Relaxed structures from a DFT study of a free-standing (001) film of 3 cation layers cut from tetragonal (P42/nmc) Hf0.5Zr0.5O2; indexed on a 3.6 × 3.6 × 5.2 Å cell, Hf and Zr in alternate planes, bare

They can include metastable forms, forms that only their symmetry keeps from distorting, and reference structures, such as a clean host or a free molecule. Many lattices were held, and may come from another functional. Learned potentials proposed many of the starting structures, and made any amorphous part.

A film (3 Hf, 12 O and 3 Zr atoms), relaxed in r2SCAN+rVV10:
18
Lattice="5.0628 0 0 0 5.0632 0 0 0 21.2" pbc="T T F"
O 1.263 1.276 7.024
O 3.831 3.765 7.021
Zr 2.551 5.051 7.91
Hf 0.017 2.52 7.996
O 3.798 1.242 8.874
O 1.294 3.804 8.867
O 1.234 1.292 9.658
O 3.833 3.781 9.653
Hf 5.035 0.031 10.604
Zr 2.508 2.562 10.597
O 3.82 1.332 11.547
O 1.211 3.8 11.542
O 1.265 1.282 12.332
O 3.772 3.862 12.328
Hf 5.052 2.574 13.199
Zr 2.522 0.044 13.296
O 3.804 1.334 14.179
O 1.238 3.814 14.176
